Relaxed point defects in AlAsO4 (Cmmm)

Each is one defect in a periodic cell, named by the atoms that it adds and removes. Nearby atoms may have rearranged, and its site needn't be the most stable one. Unless it was free, the lattice is the bulk crystal's, which may come from another functional.

Si in place of one Al atom (Al35As36O144Si, charge +1), relaxed in r2SCAN+rVV10:
216
Lattice="2.9912 9.4685 8.4769 -11.9649 -6.3123 2.8256 11.9649 -6.3123 2.8256" pbc="T T T"
O -1.153 0 1.34
O 1.153 0.001 1.34
As -5.983 -3.156 1.413
O -4.186 -3.154 1.413
O 4.186 -3.153 1.412
As 5.982 -3.156 1.413
O -1.79 -3.141 1.408
As 0 -3.142 1.425
O 1.79 -3.141 1.407
Al -5.968 -6.312 2.826
Al 0 -6.312 2.826
Al 5.968 -6.312 2.826
O -8.972 -5.109 2.825
O -2.985 -5.107 2.825
O 2.985 -5.106 2.824
O 8.972 -5.109 2.826
O -5.981 -4.36 2.826
O -0.001 -4.352 2.827
O 5.98 -4.361 2.826
Al -2.99 -3.16 2.823
Al 2.989 -3.16 2.823
O 5.984 -1.95 2.824
O -5.984 -1.95 2.824
O 0 -1.937 2.825
O -2.963 -1.197 2.805
O 2.963 -1.197 2.803
Al 0 -0.001 2.825
O 2.963 1.2 2.803
O 0 1.937 2.825
O -4.186 -9.471 4.239
O 4.186 -9.47 4.238
As -8.951 -6.311 4.229
O -7.17 -6.311 4.236
O -4.779 -6.311 4.239
As -2.987 -6.311 4.24
O -1.193 -6.319 4.241
O 1.193 -6.319 4.24
As 2.987 -6.31 4.238
O 4.779 -6.312 4.238
O 7.17 -6.312 4.237
As 8.951 -6.312 4.231
O -7.778 -3.157 4.237
As -5.981 -3.154 4.237
As -0.001 -3.155 4.246
As 5.981 -3.154 4.237
O 7.778 -3.158 4.238
O 10.175 -3.171 4.234
O -4.185 -3.148 4.235
O -1.793 -3.149 4.237
O 1.792 -3.149 4.236
O 4.185 -3.148 4.234
O -4.779 0.003 4.229
As -2.988 0 4.239
O -1.195 0 4.231
O 1.196 0.001 4.23
As 2.989 0.002 4.235
O 4.78 0.002 4.228
As -0.001 3.153 4.245
O 1.793 3.154 4.236
O 2.987 -5.105 5.65
O 9.002 -5.114 5.631
O -5.981 -4.359 5.648
O 5.979 -4.36 5.649
Al 8.974 -3.151 5.649
Al -8.975 -3.15 5.648
O 5.983 -1.949 5.65
O -2.99 -1.204 5.649
O 2.988 -1.202 5.645
Al 5.981 0.001 5.65
O -2.988 1.205 5.649
O 2.988 1.207 5.646
O 5.978 1.952 5.65
Al 2.991 3.159 5.649
O 2.992 5.118 5.65
Si 0 -12.621 5.651
O 0 -10.745 5.651
Al -2.994 -9.458 5.651
Al 2.994 -9.458 5.651
O 0 -8.304 5.651
O -2.989 -7.518 5.653
O 2.989 -7.517 5.65
Al -5.974 -6.311 5.651
Al 0 -6.317 5.653
Al 5.975 -6.311 5.651
O -2.987 -5.107 5.652
O 0 -4.362 5.654
Al -2.991 -3.156 5.652
Al 2.99 -3.153 5.65
O -5.983 -1.948 5.65
O 0 -1.949 5.653
O 8.977 -1.207 5.652
Al -5.98 0.002 5.651
Al 0.001 -0.001 5.652
O 0.002 1.949 5.653
O 0.001 4.36 5.655
As -0.001 -9.48 7.077
O 1.789 -9.482 7.059
O -4.785 -6.311 7.065
As -2.989 -6.311 7.066
O -1.194 -6.321 7.064
O 1.196 -6.32 7.063
As 2.991 -6.31 7.06
O 4.786 -6.31 7.065
O -7.779 -3.158 7.06
As -5.982 -3.154 7.062
O -4.188 -3.155 7.065
O -1.793 -3.156 7.066
As 0 -3.158 7.067
O 1.793 -3.155 7.065
O 4.187 -3.154 7.064
As 5.981 -3.155 7.061
O 7.777 -3.164 7.062
O 10.171 -3.163 7.063
O -7.18 0.007 7.065
O -4.786 0.008 7.066
As -2.99 -0.001 7.067
O -1.196 -0.002 7.064
O 1.198 -0.001 7.063
As 2.991 0.002 7.061
O 4.784 0 7.062
O 7.179 -0.001 7.063
As 8.974 -0.001 7.066
O 10.77 0.003 7.069
O -1.795 3.154 7.064
As 0 3.154 7.068
O 1.795 3.164 7.065
O 4.185 3.165 7.064
As 5.98 3.156 7.062
O 7.776 3.155 7.063
O 1.201 6.327 7.069
As 2.992 6.326 7.052
O -0.001 -8.273 8.479
O 2.99 -7.516 8.474
Al 0 -6.314 8.479
O -2.987 -5.108 8.479
O 2.989 -5.105 8.475
O 0.003 -4.363 8.483
O 5.979 -4.361 8.479
Al -2.99 -3.157 8.479
Al 2.99 -3.155 8.476
Al 8.971 -3.157 8.477
O 0.003 -1.953 8.483
O 5.981 -1.952 8.479
O -5.986 -1.949 8.477
O -2.991 -1.206 8.479
O 2.991 -1.207 8.475
O 8.974 -1.208 8.478
Al -5.983 -0.004 8.479
Al 0.001 -0.003 8.478
Al 5.982 0 8.476
Al 11.966 -0.006 8.48
O -2.988 1.205 8.479
O 2.991 1.206 8.474
O 8.972 1.203 8.48
O 0.004 1.949 8.479
O -6.011 1.958 8.497
O 5.978 1.951 8.476
Al -2.984 3.155 8.477
Al 2.991 3.161 8.476
Al 8.965 3.155 8.477
O 0.002 4.362 8.478
O 5.98 4.362 8.476
O 2.991 5.148 8.477
Al -0.003 6.302 8.477
Al 5.985 6.302 8.477
O 2.991 7.588 8.477
O 1.198 -6.31 9.892
As 2.992 -6.309 9.883
O -1.789 -3.158 9.901
As 0.002 -3.157 9.893
O 1.796 -3.157 9.899
O 4.186 -3.156 9.897
As 5.979 -3.156 9.889
O 7.77 -3.158 9.899
O -7.183 0.015 9.894
O -4.787 0.003 9.89
As -2.99 -0.002 9.891
O -1.194 -0.008 9.894
O 1.199 -0.006 9.892
As 2.992 -0.001 9.882
O 4.784 -0.006 9.891
O 7.176 -0.008 9.893
As 8.972 -0.002 9.891
O 10.769 0.001 9.891
As -5.96 3.156 9.897
O -4.179 3.156 9.891
O -1.788 3.156 9.89
As 0.004 3.154 9.891
O 1.798 3.162 9.888
O 4.184 3.163 9.888
As 5.978 3.155 9.888
O 7.77 3.155 9.889
O 10.161 3.156 9.892
As 11.943 3.155 9.899
O 2.991 -5.093 11.303
O 0.028 -4.356 11.325
Al 2.991 -3.156 11.303
O 0.028 -1.959 11.325
O 5.954 -1.958 11.323
O -2.993 -1.206 11.304
O 2.991 -1.219 11.303
O 8.975 -1.206 11.304
Al 0.002 0.004 11.305
Al 5.981 0.004 11.305
O -2.989 1.205 11.303
O 2.991 1.196 11.301
O 8.972 1.204 11.303
O -5.981 1.954 11.302
O 0.006 1.95 11.304
O 5.976 1.951 11.303
O 11.963 1.953 11.303
O 1.202 -0.015 12.721
As 2.991 -0.013 12.702
O 4.781 -0.015 12.72
O 1.838 -3.156 12.789
O 4.144 -3.155 12.788

Si in place of one Al atom (Al15As16O64Si, charge +1), loosely relaxed in HSE06:
96
Lattice="-5.9825 -6.3123 5.6513 5.9825 -6.3123 5.6513 -5.9825 6.3123 5.6513" pbc="T T T"
O -1.152 0 1.335
O 0 -1.948 2.822
O -2.966 -1.191 2.803
Al 0 0 2.826
O -2.966 1.191 2.804
O -4.194 -3.164 4.239
O -1.791 -3.153 4.234
As 0.001 -3.153 4.242
O 1.792 -3.153 4.234
As -2.986 0 4.232
O -1.199 -0.001 4.23
O -4.194 3.162 4.239
O -2.991 -5.118 5.648
O 2.992 -5.118 5.649
O 0 -4.353 5.649
Al -2.988 -3.145 5.649
O 0 -1.955 5.648
O -2.989 -1.194 5.647
Al 0 -0.001 5.649
O -2.989 1.193 5.648
Al -2.988 3.146 5.649
O -4.831 -6.312 6.986
As -2.975 -6.313 7.052
O -1.197 -6.313 7.062
O 1.197 -6.313 7.062
As 2.976 -6.312 7.054
As -5.983 -3.167 7.073
O -4.194 -3.164 7.059
O -1.791 -3.153 7.064
As 0.001 -3.154 7.056
O 1.792 -3.153 7.064
O -7.186 0 7.063
O -4.779 0 7.064
As -2.987 -0.001 7.063
O -1.199 0 7.067
As -5.982 3.168 7.073
O -4.194 3.162 7.059
O 0 -8.28 8.474
O -3.016 -7.503 8.455
Al 0.001 -6.312 8.476
O -3.016 -5.123 8.455
O -5.982 -4.365 8.473
O -0.001 -4.345 8.473
Al -2.991 -3.157 8.474
Al 2.991 -3.157 8.475
O -5.982 -1.968 8.475
O -0.001 -1.948 8.476
O -2.966 -1.191 8.493
Al -5.983 0 8.473
Al 0 -0.001 8.472
O -2.966 1.19 8.492
O -5.983 1.968 8.476
Al -2.991 3.156 8.474
O -1.788 -9.476 9.89
As 0 -9.48 9.876
O -4.783 -6.312 9.881
As -2.996 -6.313 9.885
O -1.204 -6.313 9.885
O 1.204 -6.313 9.885
O -7.774 -3.16 9.885
As -5.983 -3.16 9.893
O -4.191 -3.161 9.885
O -1.788 -3.15 9.89
As 0.001 -3.145 9.877
As -8.957 -0.001 9.895
O -7.179 0 9.887
O -4.786 0 9.887
As -3.008 0 9.895
O -1.153 0 9.962
Si 0 -12.62 11.299
O 0.001 -10.739 11.3
Al -2.994 -9.459 11.3
O 0 -8.309 11.3
O -2.993 -7.507 11.3
Al 0 -6.31 11.3
O -2.993 -5.119 11.3
O -5.982 -4.358 11.3
O 0 -4.317 11.3
Al -2.994 -3.167 11.3
O -5.982 -1.961 11.3
O 0 -1.89 11.3
O -8.974 -1.195 11.3
O -2.991 -1.194 11.301
Al -5.983 0 11.3
O -1.788 -9.476 12.711
O -4.783 -6.312 12.719
As -2.996 -6.313 12.716
O -7.774 -3.16 12.715
As -5.983 -3.159 12.708
O -4.191 -3.16 12.715
O -1.788 -3.15 12.71
O -3.017 -7.503 14.145
O -3.016 -5.122 14.145
O -5.982 -4.365 14.127
Al -2.991 -3.157 14.126
O -4.83 -6.312 15.613

Si in place of one Al atom (Al15As16O64Si, atomic moments summing to 0.9 μB), relaxed in HSE06:
96
Lattice="-5.9825 -6.3123 5.6513 5.9825 -6.3123 5.6513 -5.9825 6.3123 5.6513" pbc="T T T"
O -1.204 -0.001 1.332
O 0.003 -1.945 2.824
O -2.974 -1.193 2.817
Al -0.002 -0.001 2.815
O -2.974 1.191 2.817
As -0.001 -3.153 4.236
O 1.785 -3.17 4.244
O -4.199 -3.149 4.229
O -1.787 -3.132 4.223
As -2.984 -0.001 4.239
O -1.2 -0.001 4.23
O -4.199 3.147 4.229
O -2.973 -5.084 5.542
O 2.978 -5.113 5.635
O -0.005 -4.352 5.644
Al -2.988 -3.174 5.637
O -5.977 -2 5.655
O -0.003 -1.96 5.653
O -2.986 -1.201 5.654
Al -5.979 0 5.655
O -2.986 1.199 5.654
O -5.977 1.998 5.655
O -4.934 -6.313 6.966
As -2.94 -6.313 7.054
O -1.125 -6.313 7.061
O 1.208 -6.313 7.062
As 2.97 -6.313 7.05
As -5.978 -3.18 7.07
O -4.188 -3.188 7.06
O -1.796 -3.17 7.064
As -0.005 -3.161 7.058
O 1.788 -3.165 7.063
O -7.178 -0.001 7.064
O -4.776 -0.001 7.064
As -2.984 -0.001 7.061
O -1.197 -0.001 7.068
As -5.978 3.179 7.07
O -4.188 3.186 7.059
Al -2.99 -9.44 8.488
O -0.004 -8.28 8.479
Al 0.007 -6.313 8.487
O -5.979 -4.369 8.475
O -0.004 -4.347 8.479
Al -2.99 -3.186 8.488
Al 2.99 -3.162 8.472
O -5.979 -1.974 8.466
O -0.004 -1.951 8.469
O -2.966 -1.194 8.486
Al -5.982 -0.001 8.467
O -2.966 1.192 8.486
O -5.978 1.972 8.466
O -2.987 -7.542 8.578
O -2.987 -5.085 8.577
O -1.784 -9.497 9.901
As -0.001 -9.483 9.877
O -4.795 -6.313 9.893
As -2.99 -6.313 9.901
O -1.18 -6.313 9.912
O 1.21 -6.313 9.894
O -7.769 -3.182 9.874
As -5.983 -3.161 9.888
O -4.197 -3.144 9.895
O -1.785 -3.13 9.901
As -0.002 -3.144 9.877
As -8.953 -0.001 9.884
O -7.161 -0.001 9.865
O -4.785 -0.001 9.876
As -3.01 -0.001 9.893
O -1.163 -0.001 9.958
O -8.955 -1.23 11.193
O -0.006 -10.732 11.291
Al -2.994 -9.463 11.302
O -2.993 -7.51 11.324
Al -5.979 -6.313 11.299
O -2.993 -5.116 11.324
O -5.985 -4.354 11.305
Al -2.994 -3.164 11.302
Al -8.971 -3.139 11.288
O -5.988 -1.962 11.295
O -0.006 -1.895 11.291
O -3.004 -1.201 11.286
Al -5.975 -0.001 11.29
Si -0.013 0 11.297
O -1.787 -9.489 12.711
O -4.79 -6.313 12.72
As -2.995 -6.313 12.715
As -5.988 -3.153 12.709
O -7.779 -3.144 12.715
O -4.195 -3.149 12.715
O -1.787 -3.138 12.711
O -3.016 -7.506 14.121
Al -5.98 -6.313 14.125
O -3.016 -5.121 14.121
O -5.986 -4.363 14.121
Al -2.992 -3.152 14.123
O -4.847 -6.313 15.601
